Relaxed structures from a DFT study of a Si dangling bond (backed by two C and one N) near the interface of nitrided SiO2 on 4H-SiC(11-20)

They can include metastable forms and reference structures, such as a clean host or a free molecule. Learned potentials proposed many of the starting structures, and made any amorphous part.

A periodic cell (C136H7N24O120Si214, charge +1), relaxed in HSE06:
501
Lattice="10.6618 10.0772 0 -10.6618 10.0772 0 0.2082 1.0451 27.3764" pbc="T T T"
Si -8.032 10.21 0.616
Si 2.632 10.246 0.61
C -7.95 12.198 0.551
C 2.721 12.206 0.578
Si -0.737 5.387 0.694
Si -4.465 7.813 0.726
Si 6.203 7.818 0.726
C -4.36 9.688 0.715
C 6.304 9.692 0.714
Si -2.647 10.479 0.736
Si 8.012 10.483 0.734
Si 0.947 12.957 0.651
Si -0.714 15.457 0.69
Si 4.598 5.293 0.796
Si 0.938 7.847 0.78
Si -4.393 12.932 0.797
Si 6.252 12.932 0.798
Si 4.585 15.36 0.794
Si 0.938 17.9 0.78
Si 1.11 2.934 0.926
N -4.453 4.604 0.914
N 0.877 4.619 0.862
N -6.034 7.034 0.926
N 4.631 7.037 0.929
N -0.643 7.122 0.919
N -9.658 9.591 0.864
N 1.004 9.601 0.868
N -2.818 12.226 0.929
N 7.843 12.233 0.925
N -4.454 14.679 0.916
N 0.872 14.717 0.868
N -0.648 17.207 0.913
C 0.021 2.11 2.119
C -1.729 4.667 2.135
C -7.044 9.658 2.139
C 3.619 9.66 2.137
C 0.037 12.203 2.144
C -1.73 14.743 2.133
Si 0.074 0.204 2.181
Si -1.783 2.785 2.189
C 3.584 4.645 2.235
Si -3.508 5.285 2.213
Si 1.838 5.304 2.241
C -3.454 7.169 2.164
C 1.878 7.162 2.23
C 7.208 7.171 2.164
Si -7.013 7.742 2.222
Si -1.681 7.798 2.195
Si 3.655 7.76 2.222
C -1.699 9.698 2.164
C 8.961 9.7 2.162
Si -5.283 10.332 2.212
Si 0.074 10.316 2.184
Si 5.376 10.341 2.211
Si 3.577 12.819 2.213
Si -1.752 12.852 2.189
C 3.579 14.716 2.232
Si 1.815 15.343 2.216
Si -3.495 15.361 2.212
C 1.877 17.226 2.229
Si -1.679 17.868 2.191
C -5.316 12.218 2.253
C 5.342 12.222 2.258
Si -7.053 12.837 2.253
Si -0.847 5.289 3.739
Si -4.363 7.796 3.743
Si 6.302 7.799 3.742
C -9.724 9.687 3.747
C -4.376 9.689 3.736
C 0.938 9.688 3.748
C 6.287 9.691 3.735
Si -7.942 10.287 3.722
Si -2.593 10.323 3.741
Si 2.719 10.297 3.72
Si 8.066 10.322 3.743
C -7.972 12.194 3.737
C 2.69 12.194 3.735
Si 0.915 12.827 3.731
Si -0.841 15.357 3.734
Si 0.929 2.764 3.771
C 0.933 4.648 3.752
C -4.378 4.659 3.768
Si 4.503 5.282 3.783
C -6.142 7.174 3.776
C -0.829 7.184 3.758
C 4.52 7.177 3.776
Si 0.956 7.801 3.768
C -2.601 12.226 3.758
C 8.063 12.227 3.758
Si -4.386 12.845 3.778
Si 6.264 12.844 3.772
C -4.377 14.737 3.767
C 0.932 14.72 3.757
Si 4.491 15.349 3.772
C -0.83 17.26 3.756
Si 0.958 17.862 3.762
Si 0.056 0.232 5.291
C 0.042 2.13 5.278
Si -1.732 2.764 5.299
C 3.603 4.641 5.296
C -1.724 4.651 5.277
Si -3.501 5.285 5.299
Si 1.83 5.28 5.3
C -3.485 7.177 5.28
C 1.843 7.172 5.292
C 7.177 7.177 5.28
Si -7.041 7.794 5.299
Si -1.713 7.802 5.295
Si 3.622 7.8 5.3
C -7.048 9.686 5.268
C -1.718 9.689 5.28
C 3.614 9.687 5.268
C 8.944 9.688 5.28
Si -5.268 10.314 5.28
Si 0.059 10.318 5.291
Si 5.393 10.316 5.279
C -5.283 12.21 5.293
C 0.047 12.21 5.28
C 5.379 12.211 5.293
Si -7.057 12.83 5.295
Si -1.724 12.838 5.297
Si 3.597 12.827 5.282
C -1.724 14.727 5.277
C 3.603 14.717 5.295
Si 1.826 15.348 5.292
Si -3.495 15.361 5.3
C 1.843 17.247 5.291
Si -1.712 17.875 5.292
Si 0.941 2.758 6.827
C -4.389 4.65 6.828
C 0.94 4.645 6.823
Si -0.833 5.282 6.823
Si 4.498 5.279 6.834
C -6.156 7.173 6.83
C -0.824 7.174 6.822
C 4.506 7.173 6.83
Si -4.382 7.799 6.818
Si 0.95 7.799 6.827
Si 6.281 7.799 6.817
C -9.715 9.685 6.827
C -4.385 9.687 6.813
C 0.947 9.686 6.828
C 6.277 9.687 6.813
Si -7.941 10.314 6.819
Si -2.608 10.32 6.822
Si 2.721 10.318 6.819
Si 8.052 10.319 6.823
C -7.948 12.209 6.823
C -2.616 12.214 6.829
C 2.714 12.21 6.822
C 8.045 12.214 6.829
Si -4.391 12.838 6.83
Si 0.939 12.834 6.821
Si 6.267 12.838 6.828
C -4.389 14.727 6.828
C 0.941 14.722 6.824
Si -0.831 15.357 6.82
Si 4.495 15.353 6.83
C -0.824 17.251 6.821
Si 0.951 17.871 6.825
C -3.489 7.175 8.344
C 7.173 7.174 8.343
Si 5.386 10.32 8.35
C 1.842 17.249 8.35
C 0.049 2.132 8.354
Si -1.727 2.758 8.368
C -1.724 4.646 8.354
C 3.605 4.647 8.36
Si -3.498 5.282 8.361
Si 1.831 5.279 8.362
C 1.842 7.172 8.35
Si -7.046 7.797 8.366
Si -1.714 7.798 8.356
Si 3.616 7.799 8.366
C -7.052 9.688 8.356
C -1.717 9.686 8.355
C 3.61 9.688 8.356
C 8.944 9.686 8.355
Si -5.275 10.32 8.35
Si 0.058 10.317 8.372
C -5.284 12.213 8.352
C 0.05 12.209 8.355
C 5.378 12.213 8.352
Si -7.057 12.836 8.369
Si -1.725 12.835 8.368
Si 3.603 12.836 8.366
C -1.723 14.723 8.354
C 3.606 14.724 8.359
Si -3.496 15.359 8.361
Si 1.83 15.354 8.359
Si -1.714 17.874 8.355
Si 0.057 20.392 8.372
Si 0.932 2.753 9.899
C 0.938 4.641 9.889
C -4.389 4.651 9.891
Si -0.838 5.275 9.896
Si 4.5 5.281 9.894
C -6.149 7.177 9.898
C -0.819 7.169 9.881
C 4.513 7.177 9.897
Si -4.374 7.8 9.88
Si 0.957 7.794 9.886
Si 6.288 7.801 9.88
C -9.714 9.684 9.916
C -4.382 9.688 9.874
C 0.948 9.684 9.916
C 6.279 9.688 9.874
Si -7.939 10.315 9.905
Si -2.606 10.319 9.895
Si 2.723 10.316 9.905
Si 8.056 10.318 9.895
C -7.951 12.211 9.907
C -2.62 12.212 9.903
C 2.711 12.211 9.907
C 8.042 12.212 9.902
Si -4.395 12.84 9.887
Si 0.932 12.83 9.899
Si 6.265 12.84 9.886
C -4.389 14.728 9.891
C 0.938 14.719 9.889
Si -0.837 15.351 9.895
Si 4.499 15.358 9.893
C -0.819 17.246 9.88
Si 0.957 17.87 9.886
C 0.041 2.127 11.428
C -1.738 4.639 11.435
C 3.619 4.655 11.424
Si -3.51 5.286 11.43
Si 1.834 5.267 11.42
C -3.48 7.181 11.403
C 1.854 7.173 11.401
C 7.182 7.181 11.402
Si -7.028 7.798 11.442
Si -1.694 7.799 11.416
Si 3.634 7.798 11.442
C -7.048 9.695 11.445
C -1.72 9.691 11.431
C 3.614 9.695 11.445
C 8.942 9.691 11.43
Si -5.262 10.323 11.407
Si 5.4 10.323 11.406
C -5.281 12.224 11.412
C 0.041 12.204 11.429
C 5.381 12.224 11.411
Si 3.592 12.841 11.45
C -1.738 14.716 11.435
C 3.619 14.733 11.424
Si 1.834 15.344 11.42
Si -3.51 15.363 11.43
C 1.854 17.25 11.401
Si -1.694 17.876 11.415
Si -1.742 2.745 11.454
Si 0.057 10.308 11.47
Si -7.069 12.841 11.45
Si -1.742 12.822 11.454
Si 0.057 20.384 11.47
Si -0.816 5.283 12.945
C -0.767 7.169 12.939
C -4.364 9.692 12.941
C 6.297 9.692 12.94
Si -0.817 15.36 12.945
C -0.768 17.247 12.938
Si 0.89 2.719 12.996
C 0.93 4.623 12.959
Si 4.482 5.289 12.984
C -6.104 7.171 13.003
C 4.558 7.171 13.001
Si -4.338 7.796 12.96
Si 1 7.788 12.956
Si 6.324 7.796 12.96
Si -7.954 10.337 12.992
Si -2.588 10.298 12.999
Si 2.708 10.337 12.992
Si 8.074 10.298 12.998
C -7.997 12.221 13.025
C -2.643 12.203 13.026
C 2.665 12.221 13.026
C 8.019 12.203 13.026
Si -4.411 12.847 12.966
Si 0.889 12.796 12.996
Si 6.25 12.847 12.966
C -4.395 14.737 13.002
C 0.93 14.7 12.96
C 6.266 14.737 13.003
Si 4.481 15.366 12.984
Si 1 17.865 12.956
C 0.953 9.677 13.066
C 0.953 19.754 13.065
N -3.33 7.137 14.25
N 2.02 7.104 14.213
N -5.441 12.217 14.235
N 5.221 12.218 14.235
N -3.331 17.214 14.249
N 2.019 17.181 14.213
N -0.089 2.002 14.302
N 3.49 4.624 14.29
N -1.647 9.576 14.33
N 9.015 9.577 14.329
N -0.09 12.079 14.303
N 3.489 14.702 14.291
Si -3.417 5.382 14.448
Si 1.883 5.372 14.389
Si -1.721 7.815 14.414
Si -5.314 10.457 14.358
Si 5.348 10.457 14.357
Si 1.882 15.449 14.389
Si -3.417 15.459 14.448
Si -1.721 17.893 14.413
Si -1.668 2.767 14.519
C -1.661 4.669 14.53
Si -7.072 7.822 14.464
Si 3.59 7.822 14.463
C -7.011 9.687 14.464
C 3.652 9.687 14.464
Si -1.668 12.844 14.519
Si -7.019 12.951 14.454
Si 3.643 12.952 14.455
C -1.662 14.747 14.529
Si -0.062 10.33 14.554
Si -0.063 20.407 14.552
H -7.519 10.043 15.369
H 3.144 10.043 15.369
O -4.322 10.119 15.576
O 6.341 10.122 15.574
O 0.919 5.161 15.703
O -1.015 7.112 15.722
O 0.918 15.239 15.704
O -1.015 17.19 15.721
O -4.198 4.943 15.791
H -2.245 12.35 15.787
H 8.418 12.349 15.786
O -4.201 15.02 15.79
Si -0.678 5.506 15.897
O -6.497 7.327 15.897
O 4.169 7.325 15.893
Si -0.679 15.584 15.897
O -7.513 12.605 15.982
O 3.152 12.605 15.983
O 0.439 9.909 16.074
O 0.439 19.987 16.072
O 4.155 4.682 17.105
O 4.157 14.76 17.106
Si -4.284 10.015 17.158
Si 6.379 10.017 17.156
Si -4.928 15.132 17.208
Si 5.736 15.133 17.209
O -1.108 5.076 17.395
Si -6.038 7.597 17.419
Si 4.625 7.596 17.416
Si -7.325 13.401 17.399
Si 3.339 13.402 17.4
O -1.113 15.153 17.393
O -5.546 9.122 17.61
O 5.118 9.121 17.606
O -2.917 9.328 17.601
O 7.749 9.332 17.595
O -4.833 6.569 17.748
O 5.828 6.568 17.749
Si 0.527 9.976 17.709
Si 0.528 20.05 17.707
O -4.258 11.489 17.766
O 6.404 11.49 17.766
O 0.409 1.441 18.125
O 1.906 3.574 18.075
O 0.409 11.523 18.122
O 1.908 13.653 18.074
O -4.256 14.079 18.224
O 6.408 14.081 18.225
O -8.723 9.416 18.266
O 1.937 9.418 18.27
O 3.418 7.333 18.452
O -6.44 12.588 18.492
O 4.224 12.591 18.495
O 3.421 17.409 18.46
O -0.601 9.166 18.555
O -0.6 19.238 18.552
Si -4.834 12.65 18.697
Si 5.831 12.652 18.698
Si 0.945 2.666 19.006
Si -0.786 5.026 18.975
Si -2.148 9.291 19.012
Si 8.515 9.289 19.007
Si 0.946 12.746 19.006
Si -0.789 15.106 18.973
O 0.443 6.028 19.327
Si -7.927 8.497 19.339
Si 2.738 8.497 19.337
O 0.435 16.114 19.321
O -0.349 3.536 19.418
O -0.347 13.618 19.416
O -2.76 8.031 19.811
O -2.767 18.107 19.801
O -2.041 5.498 19.891
O -2.411 10.595 19.944
O 8.258 10.594 19.941
O -2.045 15.576 19.891
O -6.734 9.306 20.066
O 3.936 9.299 20.061
O -4.36 12.422 20.207
O 6.311 12.422 20.206
O -8.868 12.256 20.289
O 1.794 12.257 20.287
O 1.791 7.891 20.504
O 1.784 17.973 20.504
Si 0.668 6.771 20.748
Si 0.658 16.854 20.745
Si -2.221 6.861 20.766
Si -2.229 16.94 20.762
Si -3.468 11.298 20.953
Si 7.2 11.295 20.95
O -0.753 7.38 21.24
O -0.763 17.467 21.235
O -4.536 10.172 21.448
O 6.133 10.168 21.444
Si -6.112 9.785 21.469
Si 4.554 9.786 21.464
Si 2.344 11.918 21.749
O -6.941 11.112 21.84
O 3.732 11.118 21.822
Si -8.324 11.918 21.753
O 1.045 5.703 21.914
O 1.029 15.782 21.907
O -3.187 6.617 22.03
O -3.198 16.7 22.024
O -2.625 12.054 22.115
O 8.048 12.05 22.111
O -6.346 8.597 22.541
O 4.31 8.604 22.54
O -9.498 11.072 22.492
O 1.177 11.053 22.481
O -8.011 13.242 22.641
O 2.658 13.239 22.636
O -0.98 4.12 22.664
O -0.992 14.197 22.666
Si -2.339 3.278 23.035
Si -2.35 13.359 23.04
O -3.669 14.305 22.952
O 7.004 14.3 22.951
Si 0.183 5.157 23.172
Si 0.177 15.23 23.171
Si -3.815 5.801 23.29
Si -3.821 15.885 23.287
O -5.348 6.316 23.556
O 5.307 6.325 23.557
Si -5.713 7.89 23.839
Si 4.939 7.899 23.84
O -0.468 6.369 23.991
O -0.473 16.441 23.994
O -4.259 8.528 24.072
O 6.389 8.546 24.075
Si 1.019 10.849 24.073
Si -9.644 10.855 24.083
Si 2.311 3.393 24.198
Si 2.318 13.467 24.198
O 1.201 14.612 24.247
O 1.198 4.542 24.267
O -0.53 10.732 24.447
O -8.749 9.606 24.536
O 1.887 9.587 24.544
O 10.137 10.719 24.464
O -2.103 12.858 24.568
O 8.58 12.856 24.562
O -2.961 5.987 24.668
O -2.971 16.073 24.664
O 1.654 12.134 24.825
O -9.027 12.151 24.844
O -3.1 10.515 25.039
Si -1.558 6.657 25.121
O -6.651 8.233 25.131
O 3.998 8.231 25.131
O -1.77 8.253 25.087
O 7.563 10.52 25.056
O -7.068 13.827 25.103
O 3.594 13.825 25.106
Si -1.564 16.737 25.122
O -1.777 18.335 25.069
Si -3.227 8.928 25.216
Si 7.431 8.93 25.215
Si -1.774 11.415 25.198
Si 8.891 11.414 25.203
Si -7.81 9.172 25.769
Si 2.842 9.174 25.773
O -1.102 6.103 26.585
O -3.757 8.398 26.64
O 6.904 8.396 26.64
O -7.271 10.49 26.627
O 3.383 10.485 26.629
Si -6.605 14.093 26.614
Si 4.038 14.071 26.632
O -1.132 16.203 26.592
O 1.891 8.364 26.81
O -1.501 11.412 26.786
O 9.175 11.439 26.79
O 5.589 13.552 26.847
H 0.415 13.693 26.792
O 1.894 18.449 26.8
O 4.105 5.628 26.871
O -5.076 13.554 26.851
O 4.112 15.696 26.865
H -4.689 11.075 27.199
H 5.972 11.08 27.199

A periodic cell (C136H7N24O120Si214, net moment 1 μB), relaxed in HSE06:
501
Lattice="10.6618 10.0772 0 -10.6618 10.0772 0 0.2082 1.0451 27.3764" pbc="T T T"
Si -8.028 10.243 0.616
Si 2.631 10.245 0.617
C -7.93 12.201 0.579
C 2.721 12.207 0.582
Si 0.953 2.883 0.655
Si -0.713 5.387 0.694
Si -4.464 7.815 0.73
Si 6.199 7.815 0.73
C -4.36 9.689 0.72
C 6.302 9.688 0.719
Si -2.65 10.481 0.742
Si 8.012 10.481 0.742
Si 0.948 12.958 0.657
Si -0.711 15.463 0.695
Si 4.591 5.282 0.798
Si 0.938 7.841 0.787
Si -4.398 12.929 0.803
Si 6.259 12.929 0.803
Si 4.588 15.359 0.8
Si 0.938 17.917 0.789
N -4.453 4.602 0.918
N 0.873 4.649 0.868
N -6.033 7.033 0.928
N 4.629 7.033 0.927
N -0.648 7.134 0.917
N -9.655 9.601 0.871
N 1.005 9.603 0.871
N -2.814 12.227 0.932
N 7.843 12.227 0.931
N -4.451 14.679 0.918
N 0.873 14.718 0.871
N -0.647 17.211 0.919
C 0.033 2.123 2.146
C -1.73 4.666 2.134
C -7.043 9.655 2.141
C 3.619 9.657 2.14
C 0.038 12.203 2.148
C -1.728 14.743 2.136
Si 0.074 0.235 2.184
Si -1.756 2.776 2.188
C 3.581 4.639 2.234
Si -3.499 5.282 2.213
Si 1.82 5.274 2.217
C -3.454 7.169 2.166
C 1.879 7.154 2.233
C 7.208 7.169 2.166
Si -7.013 7.749 2.224
Si -1.679 7.796 2.193
Si 3.649 7.751 2.222
C -1.7 9.699 2.168
C 8.962 9.698 2.167
Si -5.287 10.339 2.215
Si 0.075 10.314 2.186
Si 5.375 10.339 2.215
Si -7.081 12.821 2.217
Si 3.579 12.819 2.217
Si -1.752 12.852 2.192
C 3.58 14.716 2.236
Si 1.817 15.347 2.218
Si -3.498 15.359 2.213
C 1.878 17.227 2.233
Si -1.68 17.873 2.195
C -5.317 12.221 2.262
C 5.342 12.221 2.262
Si 0.917 2.751 3.73
Si -0.841 5.282 3.732
Si -4.362 7.796 3.742
Si 6.3 7.796 3.742
C -9.724 9.685 3.75
C -4.375 9.688 3.739
C 6.287 9.689 3.738
Si -7.944 10.293 3.719
Si -2.594 10.324 3.743
Si 2.718 10.293 3.72
Si 8.068 10.324 3.742
C -7.972 12.192 3.736
C 2.69 12.192 3.738
Si 0.916 12.827 3.733
Si -0.841 15.358 3.734
C 0.933 4.643 3.755
C -4.379 4.659 3.77
Si 4.495 5.273 3.772
C -6.142 7.172 3.778
C -0.829 7.182 3.759
C 4.52 7.173 3.777
Si 0.958 7.793 3.763
C 0.938 9.685 3.751
C -2.6 12.226 3.762
C 8.061 12.226 3.76
Si -4.391 12.842 3.774
Si 6.269 12.842 3.774
C -4.378 14.736 3.77
C 0.933 14.719 3.759
Si 4.494 15.349 3.773
C -0.829 17.259 3.76
Si 0.958 17.868 3.763
Si 0.059 0.239 5.289
C 0.047 2.132 5.281
Si -1.725 2.76 5.295
C -1.724 4.65 5.277
C 3.603 4.639 5.295
Si -3.497 5.282 5.296
Si 1.827 5.272 5.29
C -3.484 7.176 5.282
C 1.843 7.169 5.293
C 7.178 7.176 5.282
Si -7.041 7.795 5.297
Si -1.711 7.799 5.291
Si 3.621 7.795 5.297
C -7.048 9.684 5.27
C -1.717 9.687 5.283
C 3.614 9.684 5.27
C 8.945 9.688 5.282
Si -5.269 10.315 5.278
Si 0.059 10.315 5.29
Si 5.393 10.315 5.278
C -5.283 12.21 5.295
C 0.048 12.209 5.283
C 5.378 12.209 5.296
Si -7.064 12.826 5.28
Si -1.724 12.838 5.297
Si 3.598 12.826 5.282
C -1.724 14.727 5.279
C 3.603 14.715 5.297
Si 1.826 15.349 5.291
Si -3.497 15.36 5.297
C 1.844 17.246 5.294
Si -1.711 17.876 5.292
Si 0.939 2.756 6.819
C -4.388 4.648 6.829
C 0.941 4.644 6.824
Si -0.831 5.279 6.818
Si 4.496 5.275 6.828
C -6.156 7.171 6.832
C -0.823 7.173 6.823
C 4.506 7.171 6.831
Si -4.381 7.798 6.815
Si 0.952 7.795 6.823
Si 6.281 7.798 6.815
C -9.715 9.684 6.829
C -4.385 9.686 6.815
C 0.947 9.684 6.83
C 6.277 9.686 6.815
Si -7.941 10.315 6.816
Si -2.608 10.319 6.82
Si 2.721 10.315 6.816
Si 8.054 10.319 6.82
C -7.948 12.208 6.823
C -2.616 12.213 6.831
C 2.714 12.208 6.824
C 8.046 12.213 6.83
Si -4.393 12.837 6.826
Si 0.939 12.833 6.82
Si 6.269 12.837 6.826
C -4.389 14.726 6.829
C 0.941 14.721 6.826
Si -0.831 15.356 6.819
Si 4.497 15.352 6.828
C -0.823 17.25 6.823
Si 0.951 17.873 6.823
C -3.488 7.173 8.344
C 7.174 7.173 8.344
Si -5.275 10.319 8.348
Si 5.387 10.319 8.348
C 0.05 2.131 8.356
Si -1.725 2.757 8.366
C -1.723 4.645 8.355
C 3.606 4.646 8.36
Si -3.496 5.281 8.358
Si 1.831 5.276 8.357
C 1.842 7.171 8.351
Si -7.046 7.797 8.363
Si -1.713 7.796 8.353
Si 3.616 7.797 8.363
C -7.052 9.687 8.357
C -1.717 9.685 8.356
C 3.61 9.687 8.357
C 8.945 9.686 8.356
Si 0.058 10.315 8.37
C -5.283 12.212 8.354
C 0.05 12.208 8.357
C 5.379 12.213 8.354
Si -7.059 12.835 8.363
Si -1.726 12.834 8.366
Si 3.603 12.835 8.364
C -1.723 14.723 8.356
C 3.606 14.723 8.361
Si -3.497 15.358 8.358
Si 1.831 15.354 8.358
C 1.842 17.248 8.351
Si -1.713 17.873 8.353
Si 0.058 20.393 8.369
Si 0.932 2.752 9.896
C 0.939 4.641 9.889
C -4.388 4.65 9.892
Si -0.837 5.273 9.893
Si 4.5 5.28 9.89
C -6.148 7.177 9.898
C -0.819 7.169 9.881
C 4.514 7.176 9.898
Si -4.373 7.8 9.877
Si 0.958 7.793 9.884
Si 6.289 7.8 9.877
C -9.713 9.683 9.917
C -4.382 9.687 9.875
C 0.948 9.683 9.918
C 6.28 9.687 9.875
Si -7.938 10.315 9.902
Si -2.606 10.318 9.893
Si 2.724 10.315 9.902
Si 8.056 10.318 9.893
C -7.951 12.21 9.907
C -2.62 12.211 9.904
C 2.711 12.21 9.908
C 8.042 12.211 9.904
Si -4.396 12.839 9.884
Si 0.932 12.829 9.897
Si 6.266 12.839 9.884
C -4.389 14.727 9.892
C 0.939 14.718 9.89
Si -0.837 15.351 9.893
Si 4.5 15.357 9.891
C -0.819 17.246 9.881
Si 0.958 17.87 9.884
C 0.041 2.127 11.43
C -1.738 4.639 11.435
C 3.619 4.655 11.424
Si -3.51 5.285 11.427
Si 1.834 5.266 11.418
C -3.48 7.181 11.403
C 1.854 7.173 11.402
C 7.182 7.181 11.403
Si -7.028 7.797 11.44
Si -1.694 7.798 11.413
Si 3.634 7.797 11.439
C -7.048 9.695 11.445
C -1.719 9.69 11.431
C 3.614 9.695 11.445
C 8.943 9.69 11.431
Si -5.262 10.322 11.404
Si 5.4 10.323 11.404
C -5.281 12.223 11.412
C 0.041 12.204 11.43
C 5.381 12.224 11.412
Si -7.07 12.84 11.448
Si 3.592 12.841 11.448
C -1.738 14.716 11.435
C 3.62 14.733 11.424
Si 1.835 15.343 11.418
Si -3.51 15.362 11.427
C 1.854 17.25 11.402
Si -1.694 17.875 11.413
Si -1.742 2.745 11.452
Si 0.057 10.307 11.468
Si -1.742 12.822 11.453
Si 0.057 20.384 11.468
Si -0.816 5.283 12.943
C -0.767 7.169 12.939
C -4.364 9.692 12.941
C 6.298 9.692 12.941
Si -0.816 15.36 12.943
C -0.767 17.246 12.939
Si 0.889 2.718 12.995
C 0.931 4.623 12.959
Si 4.481 5.288 12.982
C -6.103 7.171 13.002
C 4.559 7.171 13.002
Si -4.338 7.796 12.958
Si 1 7.788 12.955
Si 6.324 7.796 12.958
Si -7.954 10.336 12.99
Si -2.587 10.298 12.997
Si 2.708 10.337 12.99
Si 8.075 10.298 12.997
C -7.997 12.22 13.026
C -2.643 12.203 13.027
C 2.665 12.221 13.026
C 8.019 12.203 13.027
Si -4.412 12.847 12.965
Si 0.889 12.796 12.995
Si 6.25 12.847 12.965
C -4.395 14.737 13.003
C 0.93 14.7 12.96
C 6.267 14.737 13.003
Si 4.482 15.366 12.982
Si 1 17.865 12.955
C 0.953 9.677 13.067
C 0.953 19.754 13.067
N 2.019 7.104 14.214
N -5.441 12.218 14.236
N 5.221 12.218 14.236
N 2.02 17.181 14.215
N -0.089 2.002 14.304
N 3.49 4.625 14.291
N -3.33 7.137 14.251
N -1.647 9.577 14.33
N 9.015 9.577 14.33
N -0.089 12.079 14.304
N 3.49 14.702 14.291
N -3.33 17.214 14.251
Si -3.416 5.382 14.447
Si 1.883 5.372 14.387
Si -1.72 7.816 14.412
Si -5.314 10.457 14.356
Si 5.348 10.457 14.355
Si 1.883 15.449 14.388
Si -3.417 15.459 14.446
Si -1.721 17.893 14.412
Si -1.668 2.767 14.517
C -1.661 4.67 14.529
Si -7.072 7.822 14.462
Si 3.59 7.822 14.461
C -7.01 9.687 14.464
C 3.652 9.687 14.463
Si -1.668 12.844 14.518
Si -7.019 12.951 14.453
Si 3.643 12.952 14.452
C -1.661 14.747 14.529
Si -0.062 10.33 14.553
Si -0.063 20.408 14.552
H -7.519 10.042 15.369
H 3.143 10.042 15.368
O -4.322 10.121 15.575
O 6.339 10.121 15.575
O 0.919 5.162 15.704
O -1.015 7.113 15.722
O 0.919 15.239 15.704
O -1.016 17.19 15.722
O -4.198 4.945 15.791
H -2.243 12.351 15.786
H 8.418 12.351 15.786
O -4.198 15.022 15.791
Si -0.678 5.507 15.896
O -6.494 7.327 15.895
O 4.167 7.327 15.895
Si -0.679 15.584 15.895
O -7.512 12.606 15.983
O 3.15 12.606 15.982
O 0.438 9.913 16.076
O 0.437 19.991 16.076
O 4.155 4.684 17.106
O 4.156 14.761 17.105
Si -4.284 10.018 17.156
Si 6.378 10.018 17.156
Si -4.928 15.134 17.208
Si 5.735 15.134 17.208
O -1.111 5.078 17.394
Si -6.038 7.598 17.417
Si 4.623 7.598 17.417
Si -7.325 13.403 17.399
Si 3.337 13.403 17.398
O -1.112 15.154 17.393
O -5.544 9.123 17.609
O 5.118 9.122 17.608
O -2.914 9.335 17.599
O 7.747 9.335 17.598
O -4.835 6.569 17.75
O 5.827 6.569 17.749
Si 0.528 9.978 17.71
Si 0.527 20.056 17.71
O -4.26 11.492 17.764
O 6.401 11.492 17.764
O 0.413 1.446 18.129
O 1.907 3.578 18.076
O 0.411 11.524 18.128
O 1.907 13.655 18.074
O -4.257 14.082 18.224
O 6.405 14.081 18.225
O -8.724 9.418 18.268
O 1.938 9.418 18.27
O 3.418 7.333 18.456
O -6.44 12.591 18.493
O 4.222 12.591 18.492
O 3.418 17.412 18.455
O -0.601 9.168 18.555
O -0.602 19.245 18.555
Si -4.834 12.652 18.697
Si 5.827 12.652 18.697
Si 0.947 2.672 19.012
Si -0.788 5.032 18.974
Si -2.148 9.294 19.011
Si 8.513 9.294 19.011
Si 0.947 12.75 19.01
Si -0.789 15.109 18.973
O 0.438 6.037 19.323
Si -7.926 8.499 19.34
Si 2.737 8.498 19.34
O 0.436 16.117 19.32
O -0.349 3.542 19.416
O -0.348 13.621 19.416
O -2.767 8.033 19.804
O -2.768 18.111 19.803
O -2.044 5.503 19.888
O -2.409 10.598 19.944
O 8.253 10.598 19.943
O -2.044 15.581 19.888
O -6.729 9.302 20.063
O 3.935 9.3 20.063
O -4.357 12.423 20.205
O 6.304 12.423 20.205
O -8.868 12.268 20.295
O 1.795 12.266 20.292
O 1.786 7.894 20.504
O 1.785 17.973 20.503
Si 0.659 6.776 20.748
Si 0.658 16.855 20.746
Si -2.228 6.866 20.765
Si -2.229 16.943 20.764
Si -3.467 11.3 20.955
Si 7.195 11.3 20.955
O -0.761 7.393 21.233
O -0.762 17.471 21.232
O -4.533 10.172 21.444
O 6.13 10.17 21.444
Si -6.112 9.788 21.469
Si 4.552 9.785 21.468
O -6.935 11.121 21.824
O 3.728 11.118 21.822
Si -8.321 11.925 21.76
Si 2.343 11.923 21.756
O 1.029 5.705 21.91
O 1.028 15.783 21.906
O -3.197 6.623 22.024
O -3.197 16.7 22.024
O -2.622 12.058 22.113
O 8.04 12.059 22.112
O -6.352 8.603 22.539
O 4.311 8.603 22.541
O -9.49 11.063 22.488
O 1.173 11.062 22.484
O -8.005 13.243 22.648
O 2.663 13.243 22.641
O -0.986 4.121 22.666
O -0.987 14.199 22.664
O -3.664 14.308 22.949
O 6.997 14.308 22.947
Si -2.347 3.284 23.043
Si -2.347 13.361 23.043
Si 0.178 5.157 23.178
Si 0.178 15.234 23.174
Si -3.822 5.809 23.291
Si -3.821 15.886 23.292
O -5.355 6.325 23.552
O 5.307 6.325 23.552
Si -5.724 7.898 23.844
Si 4.939 7.898 23.845
O -0.477 6.369 23.99
O -0.475 16.445 23.992
O -4.272 8.54 24.073
O 6.391 8.54 24.075
Si -9.647 10.856 24.083
Si 1.018 10.855 24.078
Si 2.316 3.396 24.213
Si 2.322 13.473 24.204
O 1.207 14.621 24.245
O 1.203 4.546 24.256
O -0.53 10.736 24.45
O 10.128 10.735 24.449
O -8.767 9.599 24.542
O 1.897 9.598 24.539
O -2.096 12.861 24.567
O 8.562 12.862 24.568
O -2.969 5.997 24.664
O -2.966 16.074 24.664
O -9.02 12.145 24.835
O 1.65 12.143 24.826
O -3.103 10.522 25.032
O 7.559 10.523 25.036
Si -1.564 6.665 25.126
O -6.665 8.237 25.13
O 3.997 8.236 25.131
O -1.779 8.262 25.065
O -7.062 13.824 25.11
O 3.597 13.828 25.111
Si -1.562 16.742 25.127
O -1.777 18.34 25.064
Si -3.233 8.936 25.214
Si 7.43 8.936 25.215
Si -1.775 11.416 25.203
Si 8.886 11.418 25.205
Si -7.82 9.179 25.779
Si 2.843 9.181 25.779
O -1.126 6.13 26.59
O -3.757 8.405 26.639
O 6.907 8.405 26.64
O -7.275 10.491 26.629
O 3.385 10.494 26.629
Si -6.613 14.07 26.638
Si 4.041 14.072 26.64
O -1.125 16.209 26.592
O 1.888 8.375 26.807
O -1.504 11.411 26.789
O 9.161 11.415 26.79
O -5.064 13.551 26.849
H 0.418 13.695 26.797
O 1.887 18.451 26.808
O 4.116 5.617 26.868
O 5.59 13.551 26.852
O 4.113 15.696 26.869
H -4.691 11.079 27.205
H 5.971 11.078 27.205
